Relaxed structures from a DFT study of Mo on Ge's site in GeSi3 (P-4m2)

They can include metastable forms and reference structures, such as a clean host or a free molecule. Learned potentials proposed many of the starting structures, and made any amorphous part.

A periodic cell (Ge11MoSi36, charge +2), relaxed in r2SCAN:
48
Lattice="-3.8855 -7.7711 -5.4926 3.8855 -7.7711 5.4926 -7.7711 3.8855 5.4926" pbc="T T T"
Si -5.756 -5.923 -2.852
Si -2.014 -3.967 -1.499
Si -5.76 -3.948 -1.497
Si -5.84 -7.765 -1.388
Si -1.943 -7.761 -1.398
Si -1.909 -11.669 -1.331
Ge -3.884 -11.636 0.008
Ge -7.788 -7.743 0.008
Ge -3.884 -7.744 -0.011
Ge -7.666 -3.894 -0.01
Ge -3.886 -3.894 -0.01
Si -0.002 -14.108 1.074
Si -3.847 -9.685 1.376
Si 0.023 -9.716 1.436
Si -7.764 -5.82 1.414
Si -3.891 -5.822 1.406
Si -0.021 -5.767 1.402
Si -7.75 -1.938 1.383
Si -3.892 -1.95 1.391
Si -0.024 -1.94 1.606
Si -9.773 -2.06 2.592
Si -1.928 -9.718 2.748
Si -5.795 -9.614 2.683
Si -1.956 -5.809 2.749
Si -5.828 -1.935 2.744
Si 1.996 -9.71 2.827
Si -9.655 -5.845 2.814
Si -5.825 -5.797 2.756
Si -2.026 -1.96 2.824
Si -1.95 -7.758 4.07
Si -5.816 -7.738 4.103
Si -5.822 -3.864 4.096
Si -1.955 -3.913 4.133
Si -5.82 0.014 4.083
Si -5.762 -11.446 4.162
Si 1.869 -7.593 4.194
Mo -7.761 3.118 5.001
Ge -7.823 0.07 5.39
Ge -7.716 -7.921 5.538
Ge -3.876 -7.758 5.494
Ge -7.757 -3.874 5.491
Ge -3.897 -3.87 5.513
Ge -0.102 -7.724 5.579
Si -3.89 -5.805 6.915
Si -3.876 -1.921 6.89
Si -0.024 -5.753 6.967
Si -5.829 -1.857 8.198
Si -2.011 -5.78 8.318

A periodic cell (Ge11MoSi36, charge +2, atomic moments summing to 1.7 μB), relaxed in r2SCAN:
48
Lattice="-3.8855 -7.7711 -5.4926 3.8855 -7.7711 5.4926 -7.7711 3.8855 5.4926" pbc="T T T"
Mo -3.896 -7.751 -5.462
Si -5.838 -5.814 -2.736
Si -1.937 -11.662 -1.387
Si -5.83 -7.77 -1.398
Si -1.925 -7.767 -1.406
Si -5.837 -3.882 -1.384
Si -1.938 -3.879 -1.385
Ge -3.869 -7.772 -0.042
Ge -7.779 -3.879 -0.009
Ge -3.88 -3.881 -0.017
Si -3.871 -9.704 1.408
Si 0.001 -9.706 1.398
Si -7.776 -5.833 1.415
Si -3.882 -5.83 1.418
Si -0.003 -5.825 1.397
Si 0.001 -1.997 1.442
Si -7.778 -1.939 1.413
Si -3.884 -1.945 1.42
Si 0.002 -13.522 1.457
Si -5.816 -9.708 2.713
Si -1.934 -9.714 2.732
Si -9.705 -5.845 2.747
Si -5.827 -5.835 2.725
Si -1.937 -5.833 2.732
Si -9.7 -1.924 2.746
Si -5.83 -1.943 2.724
Si -1.955 -1.96 2.753
Si -5.805 -11.662 4.049
Si 1.914 -7.778 4.047
Si -5.832 -7.775 4.086
Si -1.947 -7.779 4.093
Si -5.83 -3.886 4.096
Si -1.954 -3.894 4.115
Si -5.833 -0.005 4.083
Ge -7.766 -7.757 5.474
Ge -3.89 -7.771 5.46
Ge 0.002 -7.772 5.473
Ge -7.764 -3.88 5.482
Ge -3.895 -3.901 5.48
Ge 0.006 -3.893 5.475
Ge -7.767 -0.003 5.47
Ge -3.891 -0.005 5.46
Si -3.892 -5.85 6.908
Si 0.008 -5.839 6.906
Si -3.891 -1.935 6.904
Si -5.835 -5.847 8.213
Si -1.935 -5.84 8.21
Si -5.837 -1.932 8.211

A periodic cell (Ge11MoSi36, atomic moments summing to 1.6 μB), relaxed in r2SCAN:
48
Lattice="-3.8855 -7.7711 -5.4926 3.8855 -7.7711 5.4926 -7.7711 3.8855 5.4926" pbc="T T T"
Mo -3.879 -7.76 -5.445
Si -5.844 -5.816 -2.724
Si -1.937 -11.673 -1.406
Si -5.83 -7.772 -1.405
Si -1.94 -7.767 -1.415
Si -5.84 -3.876 -1.39
Si -1.95 -3.869 -1.394
Ge -3.875 -11.661 -0.003
Ge -3.879 -7.762 -0.011
Ge -7.784 -3.883 0.018
Ge -3.89 -3.881 0.013
Si -3.872 -9.709 1.377
Si -0.003 -9.711 1.388
Si -7.774 -5.837 1.4
Si -3.884 -5.83 1.397
Si -0.003 -5.827 1.39
Si -7.775 -1.933 1.397
Si -3.886 -1.939 1.401
Si 0 -13.528 1.459
Si -0.004 -2.001 1.451
Si -5.817 -9.703 2.714
Si -1.942 -9.719 2.74
Si -5.829 -5.83 2.741
Si -1.941 -5.827 2.744
Si -5.831 -1.944 2.739
Si -9.701 -5.841 2.762
Si -1.962 -1.96 2.771
Si -9.697 -1.922 2.762
Si -5.815 -11.658 4.044
Si -5.82 -7.779 4.066
Si -1.937 -7.777 4.074
Si 1.936 -7.775 4.051
Si -5.825 -3.887 4.081
Si -1.951 -3.902 4.105
Si -5.826 0 4.067
Ge -7.761 -7.772 5.467
Ge -3.88 -7.777 5.476
Ge 0.005 -7.776 5.487
Ge -7.772 -3.88 5.482
Ge -3.893 -3.898 5.503
Ge -7.769 0.007 5.466
Ge -3.891 0.002 5.483
Si -3.89 -5.848 6.884
Si 0.008 -5.832 6.881
Si -3.886 -1.939 6.877
Si -5.834 -5.849 8.219
Si -1.937 -5.844 8.211
Si -5.831 -1.93 8.215

A periodic cell (Ge11MoSi36, charge -2), relaxed in r2SCAN:
48
Lattice="-3.8855 -7.7711 -5.4926 3.8855 -7.7711 5.4926 -7.7711 3.8855 5.4926" pbc="T T T"
Si -1.947 -9.744 -2.741
Si -5.818 -5.828 -2.731
Si -1.942 -5.812 -2.744
Si -1.93 -11.688 -1.421
Si -5.829 -7.779 -1.408
Si -1.928 -7.777 -1.435
Si -5.837 -3.895 -1.388
Si -1.927 -3.881 -1.412
Ge -0.002 -11.713 -0.004
Ge -3.864 -7.773 -0.021
Ge -0.013 -7.782 0.001
Ge -7.786 -3.89 0.002
Ge -3.87 -3.886 0
Si 0.005 -13.652 1.411
Si -3.875 -9.716 1.371
Si -0.001 -9.747 1.364
Si -7.778 -5.841 1.401
Si -3.879 -5.838 1.396
Si -0.002 -5.819 1.362
Si -7.78 -1.95 1.398
Si -3.874 -1.948 1.405
Si 0.006 -1.894 1.395
Si -5.807 -9.734 2.724
Si -1.936 -9.734 2.738
Si 1.923 -9.746 2.719
Si -5.832 -5.851 2.745
Si -1.93 -5.843 2.745
Si 1.921 -5.837 2.717
Si -5.829 -1.949 2.741
Si -1.929 -1.969 2.762
Si 1.94 -7.795 4.046
Si -5.851 -11.674 4.085
Si -5.838 -7.8 4.069
Si -1.94 -7.794 4.083
Si -5.835 -3.899 4.082
Si -1.955 -3.907 4.101
Si -5.83 -0.005 4.073
Ge -3.891 -7.787 5.479
Ge 0.018 -7.792 5.474
Mo 3.862 -7.771 5.463
Ge -3.895 -3.914 5.508
Ge 0.015 -3.91 5.486
Ge -7.77 0.035 5.489
Ge -3.886 -0.012 5.49
Si -3.887 -5.861 6.897
Si 0.016 -5.857 6.882
Si -3.89 -1.953 6.889
Si -1.92 -5.842 8.22

A periodic cell (Ge11MoSi36, charge -1, atomic moments summing to 0.9 μB), relaxed in r2SCAN:
48
Lattice="-3.8855 -7.7711 -5.4926 3.8855 -7.7711 5.4926 -7.7711 3.8855 5.4926" pbc="T T T"
Si -1.938 -9.725 -2.734
Si -5.828 -5.818 -2.735
Si -1.934 -11.671 -1.408
Si -5.831 -7.767 -1.408
Si -1.932 -7.768 -1.417
Si -5.825 -3.88 -1.395
Si -1.929 -3.877 -1.404
Ge -3.878 -11.66 -0.002
Ge -0.004 -11.687 0.005
Ge -7.771 -7.77 0.001
Ge -3.875 -7.76 -0.013
Ge -0.008 -7.77 0.007
Ge -7.767 -3.882 0.004
Ge -3.872 -3.877 0.003
Si 0.009 -13.624 1.433
Si -3.877 -9.704 1.381
Si -0.006 -9.724 1.381
Si -7.774 -5.829 1.402
Si -3.886 -5.825 1.399
Si -0.005 -5.822 1.38
Si -7.772 -1.938 1.398
Si -3.883 -1.935 1.399
Si 0 -1.918 1.425
Si -5.816 -9.701 2.73
Si -1.941 -9.716 2.745
Si 1.929 -9.743 2.726
Si -1.94 -5.828 2.745
Si 1.926 -5.817 2.73
Si -5.829 -1.94 2.744
Si -5.832 -5.83 2.75
Si -1.949 -1.95 2.76
Si -9.698 -1.928 2.756
Si 1.923 -7.786 4.04
Si -5.814 -11.653 4.059
Si -5.839 -7.776 4.081
Si -1.949 -7.775 4.081
Si -5.833 -3.883 4.09
Si -1.953 -3.893 4.098
Si -5.827 0.001 4.08
Ge -3.891 -7.774 5.483
Ge -0.001 -7.773 5.476
Ge -3.892 -3.896 5.509
Ge -7.767 0.026 5.492
Si -3.888 -5.845 6.897
Si 0.008 -5.838 6.883
Si -3.89 -1.94 6.894
Si -1.928 -5.84 8.226
Mo -3.895 -3.882 10.959

A periodic cell (Ge11MoSi36, charge +1, atomic moments summing to 1.1 μB), relaxed in r2SCAN:
48
Lattice="-3.8855 -7.7711 -5.4926 3.8855 -7.7711 5.4926 -7.7711 3.8855 5.4926" pbc="T T T"
Mo -3.885 -7.779 -5.469
Si -5.837 -5.827 -2.742
Si -1.939 -11.677 -1.406
Si -5.822 -7.781 -1.411
Si -1.929 -7.776 -1.423
Si -5.836 -3.896 -1.39
Si -1.932 -3.887 -1.399
Ge -3.867 -7.773 -0.033
Ge -7.779 -3.891 0.001
Ge -3.875 -3.894 -0.015
Si 0 -13.561 1.443
Si -3.872 -9.713 1.386
Si -0.002 -9.737 1.388
Si -7.771 -5.849 1.399
Si -3.88 -5.838 1.405
Si -0.002 -5.844 1.386
Si -3.886 -1.957 1.401
Si -0.003 -2.004 1.442
Si -7.774 -1.946 1.403
Si -5.815 -9.715 2.711
Si -1.939 -9.733 2.733
Si -9.702 -5.853 2.744
Si -5.827 -5.846 2.731
Si -1.937 -5.841 2.737
Si -5.827 -1.954 2.731
Si -9.704 -1.934 2.741
Si -1.96 -1.97 2.755
Si 1.925 -7.789 4.044
Si -5.807 -11.658 4.05
Si -5.83 -7.789 4.077
Si -1.946 -7.792 4.081
Si -5.834 -3.9 4.086
Si -1.958 -3.906 4.106
Si -5.828 -0.01 4.074
Ge -7.772 -7.793 5.467
Ge -3.889 -7.783 5.467
Ge 0.006 -7.788 5.471
Ge -7.772 -3.905 5.484
Ge -3.899 -3.913 5.49
Ge 0.006 -3.902 5.478
Ge -7.764 -0.008 5.472
Ge -3.885 -0.017 5.465
Si -3.889 -5.858 6.899
Si 0.007 -5.849 6.888
Si -3.888 -1.952 6.888
Si -5.837 -5.858 8.212
Si -1.932 -5.843 8.214
Si -5.834 -1.945 8.21

A periodic cell (Ge11MoSi36, charge +1, atomic moments summing to 2.2 μB), relaxed in r2SCAN:
48
Lattice="-3.8855 -7.7711 -5.4926 3.8855 -7.7711 5.4926 -7.7711 3.8855 5.4926" pbc="T T T"
Mo -3.879 -7.758 -5.447
Si -5.842 -5.816 -2.728
Si -1.939 -11.668 -1.397
Si -5.833 -7.771 -1.397
Si -1.931 -7.766 -1.41
Si -5.842 -3.878 -1.385
Si -1.945 -3.873 -1.392
Ge -3.873 -7.767 -0.027
Ge -7.784 -3.882 0.008
Ge -3.886 -3.878 -0.005
Si -3.871 -9.707 1.39
Si -0.002 -9.708 1.395
Si -7.776 -5.834 1.412
Si -3.881 -5.829 1.404
Si -0.004 -5.828 1.394
Si -0.003 -2.009 1.448
Si -7.777 -1.935 1.407
Si -3.885 -1.94 1.408
Si -0.001 -13.519 1.458
Si -5.816 -9.706 2.712
Si -1.939 -9.718 2.737
Si -5.825 -5.831 2.732
Si -1.939 -5.83 2.738
Si -5.829 -1.944 2.73
Si -9.705 -5.842 2.756
Si -1.96 -1.958 2.762
Si -9.7 -1.923 2.753
Si -5.807 -11.66 4.042
Si -5.826 -7.776 4.074
Si -1.942 -7.778 4.085
Si 1.934 -7.775 4.052
Si -5.827 -3.887 4.087
Si -1.955 -3.898 4.109
Si -5.829 -0.004 4.075
Ge -7.765 -7.762 5.467
Ge -3.886 -7.775 5.468
Ge 0.009 -7.772 5.476
Ge -7.766 -3.881 5.482
Ge -3.895 -3.9 5.493
Ge 0.004 -3.892 5.48
Ge -7.769 -0.003 5.465
Ge -3.893 0 5.476
Si -3.891 -5.849 6.897
Si 0.009 -5.836 6.892
Si -3.89 -1.938 6.892
Si -5.834 -5.846 8.216
Si -1.935 -5.844 8.21
Si -5.835 -1.931 8.213

A periodic cell (Ge23MoSi72, atomic moments summing to 1.6 μB), relaxed in r2SCAN:
96
Lattice="7.7711 0 -10.9852 3.8855 11.6566 -5.4926 7.7711 3.8855 10.9852" pbc="T T T"
Si 9.714 5.831 -13.729
Si 9.703 9.708 -13.717
Si 9.711 7.766 -12.379
Si 9.712 11.656 -12.384
Si 13.597 11.652 -12.386
Ge 11.658 7.77 -10.982
Ge 11.656 11.655 -10.981
Si 7.77 5.832 -9.577
Si 11.657 5.827 -9.58
Si 7.775 9.708 -9.591
Si 11.656 9.713 -9.579
Si 15.538 13.592 -9.591
Si 7.775 1.981 -9.543
Si 5.817 1.948 -8.224
Si 9.729 1.948 -8.221
Si 5.828 5.824 -8.237
Si 9.714 5.826 -8.236
Si 9.711 9.717 -8.239
Si 13.601 9.717 -8.239
Si 5.825 3.89 -6.886
Si 9.723 3.89 -6.881
Si 5.832 7.767 -6.897
Si 9.709 7.773 -6.901
Si 13.599 7.773 -6.9
Si 5.866 11.655 -6.93
Si 9.725 11.659 -6.895
Si 13.605 11.658 -6.894
Ge 3.886 0.001 -5.488
Ge 7.772 3.884 -5.49
Ge 11.666 3.89 -5.484
Ge 7.772 7.769 -5.491
Ge 11.653 7.777 -5.503
Ge 7.785 11.656 -5.484
Ge 11.664 11.657 -5.489
Ge 15.547 11.652 -5.49
Si 7.773 1.941 -4.086
Si 3.89 1.95 -4.096
Si 3.885 5.823 -4.085
Si 7.774 5.826 -4.088
Si 11.653 5.841 -4.096
Si 3.887 9.678 -4.052
Si 7.773 9.709 -4.087
Si 11.658 9.712 -4.09
Si 15.543 9.709 -4.088
Si 11.657 13.599 -4.087
Si 15.543 13.594 -4.088
Si 1.949 1.955 -2.757
Si 13.596 5.844 -2.759
Si 5.827 1.945 -2.745
Si 9.717 1.944 -2.744
Si 5.831 5.832 -2.744
Si 9.717 5.831 -2.744
Si 5.841 9.704 -2.731
Si 9.716 9.712 -2.746
Si 13.6 9.715 -2.746
Si 13.601 13.6 -2.746
Si 1.945 3.887 -1.404
Si 5.825 3.888 -1.403
Si 9.704 3.887 -1.402
Si 13.563 3.889 -1.437
Si 5.839 7.764 -1.387
Si 9.718 7.771 -1.398
Si 13.598 7.774 -1.404
Si 9.712 11.655 -1.405
Si 13.599 11.657 -1.405
Mo 0.001 0.002 0.003
Ge 3.884 3.886 0.002
Ge 7.764 3.886 0.004
Ge 11.644 3.885 0.009
Ge 7.78 7.766 0.012
Ge 11.661 7.773 0.005
Ge 15.542 7.783 -0.006
Ge 7.768 11.651 -0.004
Ge 11.656 11.656 -0.004
Ge 15.54 11.651 -0.001
Si 3.887 1.944 1.406
Si 7.775 5.823 1.411
Si 11.657 5.83 1.406
Si 7.775 9.712 1.405
Si 11.658 9.716 1.404
Si 11.657 13.594 1.4
Si 5.828 1.944 2.748
Si 5.829 5.827 2.749
Si 9.717 9.716 2.749
Si 9.709 13.59 2.733
Si 13.605 13.585 2.735
Si 9.717 5.826 2.752
Si 5.832 3.886 4.093
Si 9.717 3.884 4.093
Si 9.713 7.772 4.088
Si 9.714 11.658 4.088
Ge 7.774 3.885 5.496
Ge 7.77 7.77 5.49
Ge 11.653 7.775 5.492
Ge 11.658 11.646 5.487
Si 7.773 5.83 6.894

A periodic cell (Ge23MoSi72, charge -1, atomic moments summing to 0.9 μB), relaxed in r2SCAN:
96
Lattice="7.7711 0 -10.9852 3.8855 11.6566 -5.4926 7.7711 3.8855 10.9852" pbc="T T T"
Si 9.706 7.769 -12.39
Si 13.594 11.649 -12.402
Si 9.71 11.654 -12.398
Ge 7.77 3.891 -10.969
Ge 7.773 7.773 -10.987
Ge 11.658 7.766 -10.993
Ge 7.777 11.655 -10.982
Ge 11.653 11.654 -10.994
Si 7.775 1.942 -9.559
Si 7.769 5.84 -9.584
Si 11.655 5.824 -9.584
Si 7.773 9.709 -9.589
Si 11.657 9.71 -9.589
Si 15.544 13.584 -9.589
Si 9.725 1.947 -8.236
Si 5.83 5.827 -8.238
Si 9.712 5.827 -8.24
Si 5.837 9.703 -8.243
Si 9.715 9.719 -8.244
Si 13.601 9.715 -8.242
Si 5.823 3.885 -6.898
Si 9.729 3.885 -6.89
Si 5.823 7.765 -6.896
Si 9.709 7.774 -6.904
Si 13.601 7.772 -6.899
Si 5.832 11.655 -6.917
Si 9.736 11.656 -6.893
Si 13.616 11.658 -6.896
Ge 3.888 3.881 -5.495
Ge 7.773 3.882 -5.499
Ge 11.665 3.889 -5.479
Ge 3.89 7.762 -5.477
Ge 7.768 7.77 -5.497
Ge 11.651 7.775 -5.503
Ge 7.783 11.655 -5.508
Ge 11.676 11.655 -5.493
Ge 15.557 11.652 -5.492
Si 3.886 1.947 -4.097
Si 7.773 1.939 -4.094
Si 3.883 5.811 -4.092
Si 7.773 5.825 -4.094
Si 11.659 5.842 -4.09
Si 3.886 9.712 -4.073
Si 7.778 9.714 -4.096
Si 11.662 9.711 -4.091
Si 15.543 9.709 -4.088
Si 11.658 13.597 -4.089
Si 15.54 13.599 -4.095
Si 5.829 1.938 -2.75
Si 5.827 5.825 -2.751
Si 1.951 1.949 -2.749
Si 9.716 1.944 -2.748
Si 1.945 5.824 -2.745
Si 9.714 5.825 -2.746
Si 13.596 5.838 -2.746
Si 5.84 9.701 -2.75
Si 9.715 9.711 -2.75
Si 13.602 9.71 -2.741
Si 13.603 13.598 -2.749
Si 17.477 13.592 -2.747
Si 1.932 3.886 -1.402
Si 5.814 3.883 -1.408
Si 9.693 3.884 -1.398
Si 13.599 3.885 -1.422
Si 5.84 7.765 -1.402
Si 9.718 7.769 -1.402
Si 13.605 7.773 -1.397
Si 9.712 11.654 -1.405
Si 13.601 11.657 -1.404
Mo 0.002 0.001 0.001
Ge 3.875 3.881 -0.002
Ge 7.751 3.883 -0.002
Ge 11.647 3.881 -0.015
Ge 7.776 7.763 0.005
Ge 11.661 7.769 0.004
Ge 7.76 11.647 -0.011
Ge 11.657 11.657 -0.001
Si 3.888 1.936 1.4
Si 7.773 5.821 1.408
Si 11.654 5.82 1.399
Si 7.776 9.71 1.402
Si 11.658 9.713 1.403
Si 11.657 13.594 1.41
Si 5.827 1.943 2.744
Si 5.828 5.825 2.747
Si 9.718 5.821 2.747
Si 13.591 5.832 2.747
Si 9.709 13.591 2.744
Si 9.717 9.713 2.751
Si 5.834 3.883 4.095
Si 9.718 3.881 4.094
Si 9.715 7.765 4.087
Si 9.727 11.653 4.091
Ge 7.776 3.884 5.502
Ge 7.773 7.765 5.492
Si 7.773 5.828 6.903

A periodic cell (Ge11MoSi36, net moment 2 μB), relaxed in HSE06:
48
Lattice="-3.8855 -7.7711 -5.4926 3.8855 -7.7711 5.4926 -7.7711 3.8855 5.4926" pbc="T T T"
Mo -3.88 -7.759 -5.443
Si -5.848 -5.82 -2.73
Si -1.947 -11.669 -1.404
Si -5.822 -7.769 -1.401
Si -1.934 -7.764 -1.414
Si -5.846 -3.882 -1.389
Si -1.946 -3.87 -1.394
Ge -3.871 -7.763 -0.008
Ge -0.001 -7.774 0.001
Ge -7.796 -3.88 0.01
Ge -3.889 -3.884 0.004
Si -3.874 -9.705 1.384
Si -0.001 -9.728 1.386
Si -7.775 -5.832 1.394
Si -3.881 -5.828 1.398
Si 0.002 -5.82 1.382
Si -0.003 -1.989 1.449
Si -7.772 -1.934 1.395
Si -3.884 -1.943 1.395
Si 0 -13.539 1.457
Si -5.821 -9.703 2.721
Si -1.939 -9.721 2.744
Si -5.83 -5.833 2.739
Si -1.935 -5.827 2.742
Si -5.828 -1.942 2.739
Si -9.702 -5.837 2.76
Si -1.961 -1.953 2.767
Si -9.696 -1.922 2.757
Si -5.829 -11.656 4.045
Si -5.815 -7.778 4.074
Si -1.931 -7.776 4.078
Si 1.948 -7.776 4.054
Si -5.835 -3.889 4.078
Si -1.96 -3.898 4.101
Si -5.817 0.002 4.074
Ge -7.767 -7.787 5.461
Ge -3.875 -7.774 5.48
Ge 0.018 -7.778 5.484
Ge -3.901 -3.898 5.498
Ge -0.004 -3.884 5.492
Ge -7.766 0.019 5.465
Ge -3.883 -0.002 5.49
Si -3.892 -5.842 6.885
Si 0.001 -5.835 6.876
Si -3.888 -1.947 6.881
Si -5.834 -5.847 8.221
Si -1.94 -5.84 8.216
Si -5.832 -1.932 8.221

A periodic cell (Ge11MoSi36, charge -1, net moment 1 μB), relaxed in HSE06:
48
Lattice="-3.8855 -7.7711 -5.4926 3.8855 -7.7711 5.4926 -7.7711 3.8855 5.4926" pbc="T T T"
Si -1.94 -9.731 -2.734
Si -5.83 -5.816 -2.74
Si -1.934 -11.673 -1.399
Si -5.825 -7.766 -1.409
Si -1.931 -7.766 -1.424
Si -5.829 -3.881 -1.393
Si -1.923 -3.875 -1.396
Ge -0.003 -11.705 0.008
Ge -7.767 -7.772 0.001
Ge -3.87 -7.762 -0.015
Ge -0.009 -7.771 0.006
Ge -7.775 -3.881 -0.003
Ge -3.874 -3.881 0
Si 0.011 -13.641 1.435
Si -3.878 -9.7 1.385
Si -0.002 -9.733 1.373
Si -7.777 -5.827 1.397
Si -3.884 -5.828 1.399
Si 0 -5.814 1.373
Si -7.771 -1.941 1.396
Si -3.883 -1.938 1.394
Si -0.001 -1.9 1.429
Si -5.819 -9.702 2.733
Si -1.936 -9.715 2.744
Si 1.929 -9.743 2.727
Si -5.834 -5.835 2.746
Si -1.935 -5.829 2.743
Si 1.926 -5.821 2.734
Si -5.827 -1.937 2.743
Si -9.698 -1.923 2.755
Si -1.95 -1.949 2.759
Si 1.937 -7.789 4.043
Si -5.828 -11.649 4.062
Si -5.836 -7.777 4.088
Si -1.948 -7.774 4.087
Si -5.838 -3.886 4.084
Si -1.961 -3.892 4.098
Si -5.824 0.005 4.084
Ge -3.89 -7.771 5.49
Ge 0.007 -7.776 5.471
Ge -3.899 -3.895 5.506
Ge 0 -3.885 5.492
Ge -7.763 0.044 5.498
Si -3.888 -5.84 6.899
Si 0.004 -5.84 6.878
Si -3.892 -1.943 6.894
Si -1.929 -5.833 8.228
Mo -3.896 -3.881 10.958

A periodic cell (Ge11MoSi36, charge -2), relaxed in HSE06:
48
Lattice="-3.8855 -7.7711 -5.4926 3.8855 -7.7711 5.4926 -7.7711 3.8855 5.4926" pbc="T T T"
Si -1.952 -9.746 -2.737
Si -5.818 -5.826 -2.74
Si -1.941 -5.803 -2.74
Si -1.928 -11.689 -1.413
Si -5.827 -7.779 -1.416
Si -1.928 -7.773 -1.438
Si -5.838 -3.898 -1.385
Si -1.918 -3.878 -1.401
Ge 0 -11.732 -0.001
Ge -3.864 -7.775 -0.027
Ge -0.015 -7.783 0.003
Ge -7.791 -3.887 -0.002
Ge -3.87 -3.889 -0.002
Si 0.012 -13.673 1.412
Si -0.002 -9.758 1.356
Si -3.875 -9.711 1.375
Si -7.785 -5.839 1.396
Si -3.882 -5.842 1.394
Si 0.003 -5.814 1.358
Si -3.87 -1.951 1.402
Si -7.779 -1.95 1.398
Si 0.01 -1.873 1.393
Si -5.808 -9.739 2.73
Si -1.932 -9.734 2.739
Si 1.918 -9.748 2.719
Si -5.837 -5.85 2.741
Si -1.93 -5.841 2.739
Si 1.922 -5.84 2.722
Si -5.826 -1.948 2.739
Si -1.923 -1.972 2.758
Si 1.947 -7.8 4.048
Si -5.863 -11.676 4.092
Si -5.837 -7.8 4.072
Si -1.939 -7.791 4.085
Si -5.838 -3.899 4.082
Si -1.959 -3.908 4.103
Si -5.827 -0.001 4.074
Ge -3.891 -7.787 5.48
Ge 0.021 -7.795 5.47
Mo 3.853 -7.763 5.457
Ge -3.899 -3.915 5.509
Ge 0.011 -3.905 5.489
Ge -3.881 -0.014 5.488
Ge -7.762 0.05 5.497
Si -3.89 -5.861 6.898
Si 0.011 -5.861 6.876
Si -3.888 -1.954 6.891
Si -1.921 -5.836 8.221

A periodic cell (Ge11MoSi36, charge +2), relaxed in HSE06:
48
Lattice="-3.8855 -7.7711 -5.4926 3.8855 -7.7711 5.4926 -7.7711 3.8855 5.4926" pbc="T T T"
Si -5.744 -5.916 -2.86
Si -5.766 -3.953 -1.499
Si -2.019 -3.972 -1.495
Si -5.829 -7.757 -1.399
Si -1.942 -7.761 -1.395
Si -1.917 -11.664 -1.33
Ge -3.89 -11.639 0.018
Ge 0.008 -7.753 0.011
Ge -7.772 -7.749 0.006
Ge -3.883 -7.746 -0.005
Ge -7.664 -3.892 0.001
Ge -3.892 -3.894 -0.012
Si 0.002 -14.079 1.077
Si -3.845 -9.688 1.382
Si 0.043 -9.715 1.442
Si -7.756 -5.824 1.409
Si -3.891 -5.82 1.403
Si -0.017 -5.747 1.394
Si -3.896 -1.955 1.394
Si -7.764 -1.941 1.391
Si -0.014 -1.939 1.592
Si -9.784 -2.06 2.602
Si -1.917 -9.722 2.747
Si -5.805 -9.616 2.684
Si -1.951 -5.814 2.744
Si -5.834 -1.941 2.745
Si -9.648 -5.84 2.81
Si -5.822 -5.808 2.761
Si -2.02 -1.955 2.814
Si -1.95 -7.764 4.07
Si -5.824 -7.746 4.108
Si -5.83 -3.87 4.098
Si -1.952 -3.912 4.123
Si -5.808 0.006 4.081
Si -5.753 -11.454 4.159
Si 1.858 -7.589 4.192
Mo -7.767 3.138 4.996
Ge -7.819 0.087 5.37
Ge -7.727 -7.913 5.543
Ge -3.88 -7.769 5.496
Ge -3.896 -3.876 5.508
Ge -0.106 -7.725 5.594
Si -3.896 -5.815 6.901
Si -3.882 -1.929 6.882
Si -0.025 -5.751 6.981
Si -5.829 -1.849 8.199
Si -5.762 -5.832 8.329
Si -2.028 -5.789 8.32

A periodic cell (Ge11MoSi36, charge +2, net moment 2 μB), relaxed in HSE06:
48
Lattice="-3.8855 -7.7711 -5.4926 3.8855 -7.7711 5.4926 -7.7711 3.8855 5.4926" pbc="T T T"
Mo -3.898 -7.748 -5.454
Si -5.84 -5.813 -2.735
Si -1.938 -11.662 -1.387
Si -5.83 -7.77 -1.398
Si -1.925 -7.767 -1.407
Si -5.839 -3.882 -1.383
Si -1.937 -3.879 -1.386
Ge -3.869 -7.771 -0.044
Ge -7.782 -3.88 -0.011
Ge -3.881 -3.881 -0.02
Si -3.87 -9.702 1.409
Si 0.001 -9.71 1.397
Si -7.775 -5.833 1.416
Si -3.881 -5.829 1.419
Si -0.003 -5.826 1.395
Si 0.001 -2.001 1.443
Si -7.776 -1.941 1.412
Si -3.884 -1.946 1.419
Si 0.002 -13.518 1.46
Si -5.816 -9.708 2.714
Si -1.933 -9.714 2.732
Si -9.703 -5.845 2.746
Si -5.826 -5.834 2.726
Si -1.935 -5.833 2.732
Si -9.698 -1.924 2.746
Si -5.829 -1.944 2.724
Si -1.955 -1.96 2.752
Si -5.809 -11.661 4.05
Si 1.919 -7.777 4.046
Si -5.832 -7.775 4.088
Si -1.945 -7.779 4.095
Si -5.833 -3.886 4.099
Si -1.955 -3.894 4.115
Si -5.833 -0.006 4.084
Ge -7.768 -7.759 5.471
Ge -3.888 -7.771 5.459
Ge 0.006 -7.772 5.471
Ge -7.768 -3.883 5.484
Ge -3.896 -3.899 5.478
Ge 0.004 -3.892 5.473
Ge -7.768 -0.004 5.468
Ge -3.89 -0.005 5.458
Si -3.89 -5.849 6.908
Si 0.008 -5.839 6.906
Si -3.89 -1.933 6.906
Si -5.834 -5.846 8.212
Si -1.935 -5.84 8.211
Si -5.838 -1.932 8.21
